Relaxed structures: SrPdF6

One point defect at a time was put into SrPdF6: F vacancy; Sr vacancy; H interstitial. The perfect cell has 32 atoms. Its lattice was held, and the atoms relaxed.

A neutral F vacancy in SrPdF6 (R-3), 32-atom cell, spin-polarized, relaxed in r2SCAN:
31
Lattice="5.2803 -3.0486 5.0336 5.2803 3.0486 -5.0336 0 6.0972 5.0336" pbc="T T T"
Pd 7.817 1.586 -2.508
F 4.451 4.618 -1.47
F 3.906 1.571 -1.417
F 6.959 2.846 -1.347
Sr 10.379 0.013 0.006
Sr 2.665 4.096 0.119
Sr 5.281 0.35 0.189
F 6.235 4.512 1.148
F 8.366 -0.275 1.311
F 9.028 2.917 1.35
F 3.266 6.183 1.29
F 3.161 -0.049 1.4
F 0.89 1.808 1.375
F 4.034 2.627 1.405
F 6.24 7.564 1.459
F 6.592 1.856 1.586
Pd 5.701 3.283 2.539
Pd 10.506 3.002 2.55
F 6.802 -0.406 3.548
F 4.102 -1.268 3.624
F 4.814 4.665 3.574
F 1.732 6.089 3.554
F 1.47 3.102 3.7
F 9.565 4.233 3.668
F 7.236 6.281 3.691
F 5.313 2.022 3.987
Sr 2.999 1.59 4.82
F 6.179 4.357 6.295
F 3.418 3.373 6.422
F 5.941 1.374 6.535
Pd 7.689 4.421 7.457

A neutral F vacancy in SrPdF6 (R-3), 32-atom cell, spin-polarized, relaxed in PBEsol:
31
Lattice="5.3976 -3.1163 4.997 5.3976 3.1163 -4.997 0 6.2327 4.997" pbc="T T T"
Pd 8.058 1.634 -2.482
F 4.051 1.524 -1.47
F 4.512 4.802 -1.403
F 7.245 2.938 -1.344
Sr 5.397 0.305 0.122
Sr 2.75 4.26 0.15
F 6.355 4.535 1.195
F 3.262 6.361 1.243
F 8.639 -0.295 1.293
F 4.063 2.739 1.326
F 3.375 -0.092 1.415
F 0.768 1.777 1.38
F 9.188 3.048 1.403
F 6.498 7.822 1.414
F 6.582 1.848 1.561
Pd 10.724 3.056 2.533
Pd 5.71 3.286 2.516
F 1.764 6.324 3.52
F 4.213 -1.405 3.634
F 7.118 -0.355 3.558
F 1.493 3.089 3.633
F 9.885 4.358 3.648
F 4.917 4.71 3.558
F 7.359 6.491 3.643
F 5.184 2.032 3.908
Sr 2.968 1.634 4.873
Sr 10.653 6.214 4.995
F 6.354 4.579 6.28
F 6.103 1.303 6.445
F 3.487 3.444 6.387
Pd 7.898 4.568 7.398

A neutral Sr vacancy in SrPdF6 (R-3), 32-atom cell, spin-polarized, relaxed in r2SCAN:
{"group": "R-3", "cell": {"a": 10.561, "c": 15.101}, "sites": [["F", "18f", 0.0102, 0.3199, 0.9019], ["F", "18f", 0.0174, 0.8633, 0.5746], ["F", "18f", 0.0186, 0.8124, 0.9097], ["F", "18f", 0.0328, 0.1777, 0.7582], ["Pd", "3b", 0, 0, 0.5], ["Pd", "9d", 0, 0.5, 0.5], ["Sr", "9e", 0, 0.5, 0]]}

A neutral Sr vacancy in SrPdF6 (R-3), 32-atom cell, spin-polarized, relaxed in PBEsol:
{"group": "R-3", "cell": {"a": 10.795, "c": 14.991}, "sites": [["F", "18f", 0.004, 0.3556, 0.5703], ["F", "18f", 0.0072, 0.8605, 0.5747], ["F", "18f", 0.0247, 0.824, 0.9084], ["F", "18f", 0.0296, 0.1856, 0.7583], ["Pd", "3b", 0, 0, 0.5], ["Pd", "9d", 0, 0.5, 0.5], ["Sr", "9e", 0, 0.5, 0]]}

A neutral H interstitial in SrPdF6 (R-3), 32-atom cell, spin-polarized, relaxed in r2SCAN:
33
Lattice="5.2803 -3.0486 5.0336 5.2803 3.0486 -5.0336 0 6.0972 5.0336" pbc="T T T"
Sr 5.322 3.146 -4.729
F 6.915 2.6 -1.414
F 4.952 4.916 -1.363
F 4.146 2.248 -1.273
Sr 4.899 0.232 -0.274
Sr 2.931 4.36 -0.063
Sr 7.834 4.488 -0.086
F 8.359 -0.224 1.176
F 6.118 1.577 1.388
F 1.107 2.009 1.398
F 9.243 3.13 1.418
F 5.918 4.222 1.374
F 6.416 7.295 1.357
F 3.308 -0.266 1.526
F 3.482 6.251 1.538
F 3.74 2.7 1.559
Pd 7.825 -1.499 2.542
Pd 0.245 3.294 2.528
Pd 5.344 2.846 2.589
Pd 7.885 7.441 2.572
F 6.861 -0.161 3.557
F 6.965 2.953 3.6
F 1.796 3.384 3.636
F 7.101 6.045 3.604
F 9.941 4.562 3.661
F 4.071 -1.54 3.784
F 4.683 1.508 3.777
F 4.535 4.139 3.75
F 2.14 6.371 3.987
F 5.796 4.336 6.242
F 6.177 1.64 6.431
H 5.088 3.697 6.371
F 3.613 3.139 6.513

A neutral H interstitial in SrPdF6 (R-3), 32-atom cell, spin-polarized, relaxed in PBEsol:
33
Lattice="5.3976 -3.1163 4.997 5.3976 3.1163 -4.997 0 6.2327 4.997" pbc="T T T"
Sr 5.309 3.04 -4.737
F 4.29 1.874 -1.368
F 7.278 2.755 -1.407
F 4.8 4.852 -1.365
Sr 5.39 0.264 -0.123
Sr 2.764 4.544 -0.052
F 8.504 -0.336 1.208
F 6.752 7.612 1.315
F 0.908 1.831 1.406
F 6.334 1.851 1.443
F 9.324 3.085 1.431
F 6.221 4.506 1.402
F 3.594 -0.214 1.486
F 3.95 3.051 1.451
F 3.326 6.317 1.469
Pd 0.093 3.139 2.535
Pd 5.504 3.164 2.561
F 7.089 -0.21 3.582
F 1.657 3.161 3.631
F 7.447 6.332 3.564
F 4.289 -1.531 3.745
F 4.777 1.827 3.722
F 7.067 3.219 3.656
F 10.068 4.437 3.673
F 4.679 4.497 3.655
F 1.858 6.443 3.861
Sr 2.748 1.482 4.966
F 5.958 4.349 6.169
H 5.139 3.806 6.325
F 6.183 1.412 6.415
F 3.798 3.303 6.45
Pd 2.825 4.611 7.523
Pd 7.918 4.605 7.548
